Relaxed structures from a DFT study of interstitial H at the 1/2⟨110⟩ edge dislocation in Al (Fm-3m)

They can include metastable forms and reference structures, such as a clean host or a free molecule. Learned potentials proposed many of the starting structures, and made any amorphous part.

The defect in the perfect supercell (Al288H), relaxed in PBEsol with the first 48 atoms held:
289
Lattice="22.7141 0 0 11.357 20.8642 0 0 0 9.8355" pbc="T T T"
Al 11.357 6.955 0
Al 14.196 6.955 0
Al 12.777 2.318 0.82
Al 7.098 9.273 0.82
Al 18.455 9.273 0.82
Al 21.294 9.273 0.82
Al 26.973 9.273 0.82
Al 24.134 16.228 0.82
Al 11.357 4.637 1.639
Al 14.196 4.637 1.639
Al 22.714 11.591 1.639
Al 25.553 11.591 1.639
Al 12.777 0 2.459
Al 9.937 6.955 2.459
Al 12.777 6.955 2.459
Al 15.616 6.955 2.459
Al 24.134 13.91 2.459
Al 5.679 9.273 3.279
Al 19.875 9.273 3.279
Al 12.777 4.637 4.098
Al 21.294 11.591 4.098
Al 24.134 11.591 4.098
Al 26.973 11.591 4.098
Al 24.134 18.546 4.098
Al 11.357 6.955 4.918
Al 14.196 6.955 4.918
Al 12.777 2.318 5.737
Al 7.098 9.273 5.737
Al 18.455 9.273 5.737
Al 21.294 9.273 5.737
Al 26.973 9.273 5.737
Al 24.134 16.228 5.737
Al 11.357 4.637 6.557
Al 14.196 4.637 6.557
Al 22.714 11.591 6.557
Al 25.553 11.591 6.557
Al 12.777 0 7.377
Al 9.937 6.955 7.377
Al 12.777 6.955 7.377
Al 15.616 6.955 7.377
Al 24.134 13.91 7.377
Al 5.679 9.273 8.196
Al 19.875 9.273 8.196
Al 12.777 4.637 9.016
Al 21.294 11.591 9.016
Al 24.134 11.591 9.016
Al 26.973 11.591 9.016
Al 24.134 18.546 9.016
Al 11.356 0.001 0
Al 5.681 6.957 0.002
Al 8.519 6.955 0.001
Al 17.035 6.955 0.001
Al 19.871 6.957 0.002
Al 22.712 6.959 0.001
Al 25.554 6.959 0
Al 8.518 13.908 0
Al 11.356 13.908 0.003
Al 14.198 13.908 0.004
Al 17.037 13.909 0.002
Al 19.877 13.909 -0.001
Al 22.715 13.909 -0.001
Al 25.553 13.908 0
Al 28.391 13.909 0
Al 1.42 2.319 0.822
Al 4.259 2.319 0.82
Al 7.097 2.317 0.818
Al 9.939 2.318 0.82
Al 15.615 2.319 0.82
Al 18.455 2.317 0.819
Al 21.294 2.318 0.82
Al 9.938 9.272 0.821
Al 12.777 9.274 0.819
Al 15.616 9.272 0.821
Al 24.133 9.275 0.819
Al 9.936 16.226 0.822
Al 15.617 16.226 0.823
Al 18.459 16.227 0.817
Al 21.297 16.228 0.818
Al 26.972 16.228 0.819
Al 29.809 16.227 0.816
Al 12.777 16.202 0.852
Al 2.84 4.638 1.639
Al 5.68 4.637 1.64
Al 8.517 4.636 1.639
Al 17.036 4.635 1.64
Al 19.874 4.636 1.641
Al 22.713 4.637 1.64
Al 8.518 11.59 1.64
Al 11.357 11.59 1.64
Al 14.198 11.59 1.641
Al 17.036 11.59 1.642
Al 19.875 11.589 1.639
Al 28.392 11.59 1.639
Al 17.043 18.546 1.631
Al 19.881 18.547 1.636
Al 22.716 18.547 1.638
Al 25.552 18.547 1.64
Al 28.388 18.546 1.636
Al 31.224 18.545 1.631
Al 11.346 18.539 1.679
Al 14.208 18.54 1.679
Al 4.26 0.001 2.461
Al 7.099 0 2.457
Al 9.939 0.001 2.459
Al 15.616 0.001 2.459
Al 18.455 0 2.456
Al 21.295 0.001 2.46
Al 4.26 6.955 2.458
Al 7.099 6.954 2.46
Al 18.453 6.955 2.459
Al 21.293 6.955 2.459
Al 24.133 6.958 2.456
Al 9.935 13.906 2.46
Al 12.778 13.899 2.47
Al 15.619 13.907 2.461
Al 18.459 13.906 2.458
Al 21.297 13.909 2.458
Al 26.972 13.909 2.458
Al 29.809 13.905 2.457
Al 12.777 20.859 2.473
Al 2.841 2.318 3.279
Al 5.681 2.319 3.278
Al 8.52 2.32 3.279
Al 11.359 2.32 3.279
Al 14.196 2.32 3.278
Al 17.035 2.319 3.279
Al 19.874 2.318 3.279
Al 22.713 2.317 3.278
Al 8.518 9.272 3.279
Al 11.358 9.272 3.279
Al 14.197 9.272 3.279
Al 17.036 9.272 3.279
Al 22.713 9.274 3.277
Al 25.554 9.274 3.277
Al 11.352 16.22 3.293
Al 14.202 16.222 3.293
Al 17.046 16.221 3.274
Al 19.878 16.226 3.277
Al 22.716 16.227 3.278
Al 25.553 16.228 3.279
Al 28.389 16.226 3.276
Al 31.221 16.22 3.273
Al 4.261 4.638 4.098
Al 7.099 4.637 4.098
Al 9.938 4.637 4.098
Al 15.616 4.637 4.098
Al 18.454 4.637 4.098
Al 21.294 4.638 4.097
Al 24.134 4.646 4.092
Al 7.096 11.588 4.097
Al 9.938 11.589 4.099
Al 12.777 11.586 4.102
Al 15.616 11.59 4.099
Al 18.457 11.587 4.098
Al 12.776 18.544 4.125
Al 15.65 18.54 4.083
Al 18.47 18.545 4.092
Al 21.3 18.546 4.097
Al 26.968 18.546 4.097
Al 29.798 18.545 4.091
Al 32.618 18.539 4.082
Al 5.682 0.001 4.918
Al 8.52 0.001 4.916
Al 11.358 0.001 4.918
Al 14.196 0.001 4.918
Al 17.033 0 4.917
Al 19.872 0 4.918
Al 5.68 6.955 4.917
Al 8.519 6.955 4.918
Al 17.034 6.954 4.918
Al 19.873 6.955 4.918
Al 22.714 6.959 4.915
Al 25.554 6.958 4.915
Al 8.51 13.898 4.916
Al 11.357 13.905 4.922
Al 14.196 13.906 4.923
Al 17.043 13.9 4.916
Al 19.878 13.906 4.916
Al 22.715 13.908 4.918
Al 25.552 13.908 4.918
Al 28.389 13.905 4.917
Al 11.358 20.859 4.93
Al 14.196 20.861 4.931
Al 4.26 2.321 5.739
Al 7.099 2.319 5.738
Al 9.937 2.319 5.738
Al 15.616 2.318 5.737
Al 18.454 2.318 5.737
Al 21.294 2.319 5.738
Al 1.42 2.354 5.724
Al 9.938 9.273 5.739
Al 12.777 9.272 5.739
Al 15.615 9.273 5.738
Al 24.133 9.274 5.737
Al 9.909 16.201 5.729
Al 12.776 16.237 5.747
Al 15.644 16.202 5.729
Al 18.469 16.222 5.735
Al 21.301 16.226 5.737
Al 26.968 16.226 5.737
Al 29.798 16.221 5.735
Al 11.25 18.502 6.505
Al 14.305 18.503 6.506
Al 2.841 4.649 6.555
Al 5.68 4.638 6.557
Al 8.518 4.637 6.557
Al 17.034 4.636 6.556
Al 19.873 4.638 6.557
Al 22.711 4.649 6.555
Al 8.518 11.589 6.558
Al 11.358 11.592 6.56
Al 14.196 11.591 6.56
Al 17.035 11.59 6.559
Al 19.875 11.59 6.558
Al 28.392 11.59 6.557
Al 17.076 18.542 6.553
Al 19.89 18.547 6.557
Al 22.718 18.546 6.557
Al 25.55 18.547 6.556
Al 28.379 18.546 6.556
Al 31.191 18.54 6.553
Al 7.099 0.002 7.376
Al 9.938 0.002 7.376
Al 15.614 0.002 7.376
Al 18.454 0.001 7.375
Al 1.419 0.129 7.379
Al 4.261 6.958 7.376
Al 7.099 6.955 7.376
Al 18.454 6.955 7.377
Al 21.292 6.958 7.377
Al 24.133 6.958 7.376
Al 9.937 13.908 7.38
Al 12.777 13.919 7.38
Al 15.617 13.908 7.381
Al 18.458 13.908 7.377
Al 21.296 13.909 7.376
Al 26.971 13.908 7.376
Al 29.81 13.907 7.377
H 12.775 19.127 7.382
Al 15.608 20.861 7.378
Al 32.66 20.86 7.376
Al 5.679 2.319 8.196
Al 8.52 2.319 8.197
Al 11.358 2.319 8.197
Al 14.196 2.319 8.197
Al 17.033 2.32 8.197
Al 19.873 2.319 8.197
Al 2.85 2.354 8.203
Al 22.702 2.355 8.204
Al 8.518 9.273 8.197
Al 11.357 9.271 8.197
Al 14.197 9.272 8.197
Al 17.036 9.273 8.197
Al 22.714 9.274 8.196
Al 25.553 9.274 8.195
Al 11.358 16.235 8.198
Al 14.196 16.237 8.2
Al 17.039 16.228 8.197
Al 19.879 16.227 8.196
Al 22.716 16.228 8.197
Al 25.553 16.228 8.196
Al 28.389 16.226 8.195
Al 31.228 16.226 8.196
Al 4.265 4.646 9.019
Al 7.099 4.637 9.016
Al 9.939 4.637 9.016
Al 15.614 4.636 9.016
Al 18.453 4.636 9.016
Al 21.288 4.647 9.019
Al 24.133 4.65 9.021
Al 7.098 11.59 9.017
Al 9.937 11.589 9.018
Al 12.777 11.593 9.018
Al 15.617 11.589 9.018
Al 18.455 11.591 9.017
Al 15.608 18.546 9.015
Al 18.459 18.545 9.014
Al 21.297 18.547 9.016
Al 26.971 18.547 9.014
Al 29.809 18.546 9.015
Al 32.658 18.544 9.013
Al 12.778 18.502 9.14
Al 8.517 -0.001 9.834
Al 14.197 0.001 9.834
Al 17.037 0.001 9.834
Al 11.364 20.859 9.834
Al 14.188 20.86 9.833
Al 17.027 20.861 9.831
Al 31.24 20.861 9.831

The defect in the perfect supercell (Al288H), relaxed in PBEsol with the first 48 atoms held:
289
Lattice="22.7141 0 0 11.357 20.8642 0 0 0 9.8355" pbc="T T T"
Al 11.357 6.955 0
Al 14.196 6.955 0
Al 22.714 13.91 0
Al 25.553 13.91 0
Al 12.777 2.318 0.82
Al 7.098 9.273 0.82
Al 18.455 9.273 0.82
Al 24.134 16.228 0.82
Al 11.357 4.637 1.639
Al 14.196 4.637 1.639
Al 22.714 11.591 1.639
Al 25.553 11.591 1.639
Al 12.777 0 2.459
Al 9.937 6.955 2.459
Al 12.777 6.955 2.459
Al 15.616 6.955 2.459
Al 24.134 13.91 2.459
Al 5.679 9.273 3.279
Al 19.875 9.273 3.279
Al 12.777 4.637 4.098
Al 21.294 11.591 4.098
Al 24.134 11.591 4.098
Al 26.973 11.591 4.098
Al 24.134 18.546 4.098
Al 11.357 6.955 4.918
Al 14.196 6.955 4.918
Al 22.714 13.91 4.918
Al 25.553 13.91 4.918
Al 12.777 2.318 5.737
Al 7.098 9.273 5.737
Al 18.455 9.273 5.737
Al 24.134 16.228 5.737
Al 11.357 4.637 6.557
Al 14.196 4.637 6.557
Al 22.714 11.591 6.557
Al 25.553 11.591 6.557
Al 12.777 0 7.377
Al 9.937 6.955 7.377
Al 12.777 6.955 7.377
Al 15.616 6.955 7.377
Al 24.134 13.91 7.377
Al 5.679 9.273 8.196
Al 19.875 9.273 8.196
Al 12.777 4.637 9.016
Al 21.294 11.591 9.016
Al 24.134 11.591 9.016
Al 26.973 11.591 9.016
Al 24.134 18.546 9.016
Al 5.691 0.002 0
Al 8.522 0 0.001
Al 11.358 0 0
Al 14.195 0 0
Al 17.032 0 -0.001
Al 5.679 6.956 0
Al 8.518 6.955 0.001
Al 17.035 6.956 0
Al 19.874 6.956 0
Al 22.714 6.955 0.001
Al 25.553 6.956 0.001
Al 11.358 13.909 -0.001
Al 14.195 13.91 0
Al 17.038 13.906 0
Al 19.875 13.909 -0.001
Al 28.391 13.909 -0.001
Al 1.419 2.309 0.823
Al 4.266 2.327 0.82
Al 7.101 2.321 0.818
Al 9.939 2.319 0.82
Al 15.614 2.319 0.82
Al 18.451 2.321 0.819
Al 21.287 2.328 0.82
Al 9.938 9.273 0.822
Al 12.776 9.273 0.821
Al 15.615 9.274 0.819
Al 21.295 9.272 0.82
Al 24.134 9.273 0.819
Al 26.973 9.273 0.818
Al 9.93 16.218 0.819
Al 12.777 16.238 0.817
Al 15.624 16.218 0.819
Al 18.459 16.225 0.821
Al 21.296 16.227 0.819
Al 26.972 16.228 0.82
Al 29.809 16.225 0.822
H 12.778 19.707 0.826
Al 2.838 4.636 1.64
Al 5.681 4.639 1.641
Al 8.519 4.637 1.64
Al 17.035 4.637 1.64
Al 19.873 4.639 1.64
Al 22.715 4.636 1.64
Al 8.517 11.59 1.639
Al 11.357 11.59 1.639
Al 14.196 11.591 1.639
Al 17.036 11.59 1.64
Al 19.875 11.59 1.64
Al 28.392 11.591 1.639
Al 17.049 18.542 1.641
Al 19.879 18.546 1.64
Al 22.715 18.546 1.639
Al 25.553 18.546 1.639
Al 28.389 18.546 1.638
Al 31.219 18.544 1.639
Al 11.325 18.522 1.656
Al 14.229 18.519 1.654
Al 1.419 0.024 2.495
Al 7.098 0 2.459
Al 9.938 0 2.46
Al 15.615 0 2.459
Al 18.454 0.001 2.459
Al 4.259 6.954 2.459
Al 7.097 6.955 2.46
Al 18.455 6.956 2.459
Al 21.295 6.955 2.458
Al 24.133 6.955 2.46
Al 9.936 13.906 2.46
Al 12.777 13.907 2.455
Al 15.62 13.906 2.459
Al 18.459 13.905 2.46
Al 21.296 13.907 2.458
Al 26.972 13.908 2.46
Al 29.809 13.907 2.459
Al 15.608 20.861 2.453
Al 32.658 20.862 2.455
Al 2.842 2.325 3.287
Al 5.679 2.317 3.279
Al 8.517 2.319 3.278
Al 11.357 2.318 3.278
Al 14.195 2.318 3.278
Al 17.034 2.318 3.278
Al 19.873 2.318 3.279
Al 22.71 2.327 3.286
Al 8.518 9.272 3.279
Al 11.357 9.273 3.28
Al 14.196 9.273 3.279
Al 17.035 9.273 3.279
Al 22.714 9.273 3.278
Al 25.554 9.273 3.278
Al 11.353 16.216 3.282
Al 14.201 16.217 3.281
Al 17.042 16.223 3.282
Al 19.878 16.226 3.28
Al 22.715 16.228 3.279
Al 25.552 16.228 3.278
Al 28.389 16.226 3.279
Al 31.226 16.221 3.28
Al 4.261 4.639 4.1
Al 7.099 4.637 4.098
Al 9.938 4.637 4.098
Al 15.615 4.636 4.097
Al 18.453 4.637 4.098
Al 21.293 4.64 4.099
Al 24.133 4.638 4.102
Al 7.098 11.59 4.099
Al 9.937 11.59 4.099
Al 12.776 11.59 4.097
Al 15.616 11.59 4.099
Al 18.456 11.59 4.1
Al 12.777 18.545 4.088
Al 15.625 18.542 4.104
Al 18.459 18.542 4.099
Al 21.296 18.546 4.099
Al 26.971 18.547 4.097
Al 29.809 18.543 4.099
Al 32.643 18.542 4.103
Al 2.842 0.002 4.928
Al 5.681 0 4.913
Al 8.518 -0.001 4.918
Al 11.358 0 4.917
Al 14.194 0 4.917
Al 17.034 0 4.917
Al 19.872 0.002 4.912
Al 22.712 0.003 4.928
Al 5.679 6.955 4.918
Al 8.518 6.954 4.918
Al 17.035 6.956 4.918
Al 19.874 6.956 4.918
Al 22.714 6.956 4.918
Al 25.554 6.955 4.917
Al 8.515 13.906 4.919
Al 11.356 13.904 4.916
Al 14.196 13.904 4.918
Al 17.038 13.905 4.92
Al 19.878 13.907 4.919
Al 28.391 13.909 4.919
Al 1.42 2.321 5.743
Al 4.262 2.322 5.741
Al 7.101 2.321 5.737
Al 9.938 2.318 5.736
Al 15.614 2.318 5.736
Al 18.453 2.322 5.734
Al 21.292 2.322 5.738
Al 9.938 9.272 5.737
Al 12.777 9.273 5.738
Al 15.616 9.272 5.738
Al 21.295 9.274 5.737
Al 24.133 9.273 5.736
Al 26.972 9.274 5.737
Al 9.934 16.223 5.735
Al 12.777 16.224 5.731
Al 15.619 16.223 5.737
Al 18.458 16.224 5.74
Al 21.297 16.228 5.739
Al 26.973 16.228 5.738
Al 29.81 16.225 5.738
Al 11.354 18.543 6.546
Al 14.198 18.542 6.547
Al 2.84 4.642 6.56
Al 5.681 4.639 6.556
Al 8.519 4.637 6.556
Al 17.033 4.638 6.556
Al 19.872 4.64 6.556
Al 22.714 4.642 6.557
Al 8.517 11.591 6.557
Al 11.357 11.59 6.558
Al 14.196 11.589 6.557
Al 17.036 11.59 6.557
Al 19.875 11.59 6.557
Al 28.392 11.591 6.557
Al 17.039 18.544 6.562
Al 19.876 18.546 6.558
Al 22.716 18.546 6.557
Al 25.553 18.547 6.558
Al 28.393 18.547 6.557
Al 31.229 18.546 6.561
Al 1.419 0 7.388
Al 4.268 0.003 7.371
Al 7.101 0.003 7.376
Al 9.939 -0.001 7.377
Al 15.615 0 7.376
Al 18.451 0.004 7.375
Al 21.285 0.004 7.371
Al 4.259 6.956 7.376
Al 7.099 6.956 7.376
Al 18.454 6.956 7.375
Al 21.294 6.956 7.376
Al 24.134 6.956 7.378
Al 9.936 13.907 7.375
Al 12.777 13.908 7.374
Al 15.617 13.906 7.376
Al 18.457 13.909 7.377
Al 21.296 13.91 7.378
Al 26.972 13.909 7.377
Al 29.811 13.909 7.377
Al 2.843 2.33 8.193
Al 5.685 2.325 8.195
Al 8.521 2.32 8.196
Al 11.359 2.319 8.197
Al 14.196 2.318 8.196
Al 17.032 2.32 8.195
Al 19.869 2.323 8.193
Al 22.709 2.329 8.194
Al 8.518 9.273 8.196
Al 11.357 9.273 8.197
Al 14.196 9.273 8.197
Al 17.036 9.273 8.197
Al 22.715 9.273 8.196
Al 25.554 9.273 8.194
Al 11.355 16.221 8.188
Al 14.2 16.219 8.19
Al 17.038 16.228 8.196
Al 19.876 16.228 8.197
Al 22.715 16.228 8.197
Al 25.554 16.229 8.197
Al 28.394 16.227 8.197
Al 31.231 16.229 8.196
Al 4.261 4.64 9.015
Al 7.102 4.639 9.016
Al 9.939 4.638 9.015
Al 15.615 4.639 9.016
Al 18.451 4.641 9.015
Al 21.29 4.64 9.016
Al 24.134 4.639 9.02
Al 7.099 11.59 9.015
Al 9.938 11.591 9.016
Al 12.777 11.591 9.015
Al 15.615 11.591 9.017
Al 18.455 11.59 9.016
Al 12.777 18.523 8.982
Al 15.609 18.548 9.019
Al 18.456 18.545 9.016
Al 21.296 18.546 9.015
Al 26.973 18.546 9.015
Al 29.812 18.546 9.015
Al 32.66 18.549 9.021
Al 2.87 0.024 9.819
Al 19.862 0.004 9.834
Al 22.683 0.026 9.82
Al 8.515 13.906 9.834
